Relaxed structures: Al0.6875Ga0.3125As0.875Sb0.125/In0.0625Al0.125Ga0.8125P on GaAs(001)

Each layer is strained to the substrate's lattice, and an alloy is one quasirandom cell.

A superlattice of the two layers (Al20As21Ga26In2P24Sb3), relaxed in r2SCAN:
96
Lattice="7.9917 0 0 0 7.9917 0 0 0 33.2566" pbc="T T T"
Al 0.098 3.993 0.67
Al 0.007 0.005 0.76
Al 3.985 0.003 0.784
Ga 3.916 3.995 0.753
As 1.987 0.005 2.206
As 6 0.006 2.194
As 1.975 3.992 2.22
Sb 6.02 3.991 2.221
Al 1.991 1.992 3.645
Al 1.982 6.001 3.628
Al 5.995 1.894 3.735
Al 6.005 6.098 3.715
As 0.02 1.978 5.116
As 3.97 1.982 5.103
As 0.019 6.014 5.109
As 3.973 6.011 5.058
Al 3.996 4.019 6.479
Ga 7.99 3.997 6.525
Al 0.012 7.991 6.547
Al 3.981 7.97 6.505
As 2.018 4.018 7.927
As 5.97 4.021 7.929
As 2.014 7.971 7.923
As 5.975 7.968 7.926
Ga 2.068 1.983 9.292
Ga 5.91 1.999 9.312
Ga 2 6.013 9.374
Al 5.991 5.997 9.394
Sb 0.008 1.984 10.83
As 3.974 1.966 10.795
As 0.012 6.027 10.816
As 3.983 6.02 10.804
Ga 3.922 3.993 12.158
Al 0.116 4.113 12.295
Al 3.988 7.986 12.285
Al 0.004 7.895 12.392
As 2.062 4.012 13.738
Sb 5.956 4.008 13.733
As 2.027 7.974 13.774
As 5.964 7.968 13.771
Al 2.027 2.01 15.166
Al 2.054 5.979 15.2
Al 5.97 1.912 15.257
Al 5.944 6.069 15.294
As 0.024 2.077 16.562
As 0.024 5.909 16.564
As 3.975 1.975 16.675
As 3.973 6.015 16.722
Ga 3.973 0.011 18.147
Ga 0.002 3.993 18.075
Ga 3.997 3.984 18.1
In 0.028 7.989 18.096
P 1.995 3.99 19.421
P 5.999 3.99 19.416
P 2.083 0.003 19.543
P 5.913 0.003 19.496
Ga 2.009 2.021 20.79
Ga 5.985 2.011 20.775
Ga 2.012 5.967 20.782
Ga 5.981 5.978 20.768
P 4 2.013 22.099
P 7.99 1.999 22.089
P -0.001 5.99 22.079
P 3.999 5.977 22.095
Ga 3.999 3.997 23.4
Ga 7.99 3.998 23.399
Al -0.001 7.987 23.402
Ga 3.997 7.989 23.4
P 2.013 3.996 24.7
P 5.981 3.996 24.702
P 1.999 7.99 24.722
P 5.994 7.989 24.724
Ga 2.015 2.013 26.028
Al 5.979 2.015 26.021
Ga 2.015 5.977 26.028
Ga 5.978 5.974 26.023
P 7.988 2.096 27.288
P 7.989 5.899 27.294
P 4 2.001 27.367
P 4 5.991 27.371
Ga 4.001 0.001 28.693
In 7.977 0.002 28.695
Ga 0 3.997 28.696
Ga 3.996 3.996 28.699
P 2 3.998 30.023
P 5.99 3.997 30.033
P 5.89 0 30.114
P 2.094 7.991 30.067
Ga 2.02 1.995 31.346
Ga 5.968 2.017 31.388
Ga 2.022 5.998 31.35
Ga 5.966 5.975 31.387
P 0.02 1.979 32.657
P 3.972 2.005 32.713
P 0.019 6.014 32.662
P 3.974 5.988 32.717
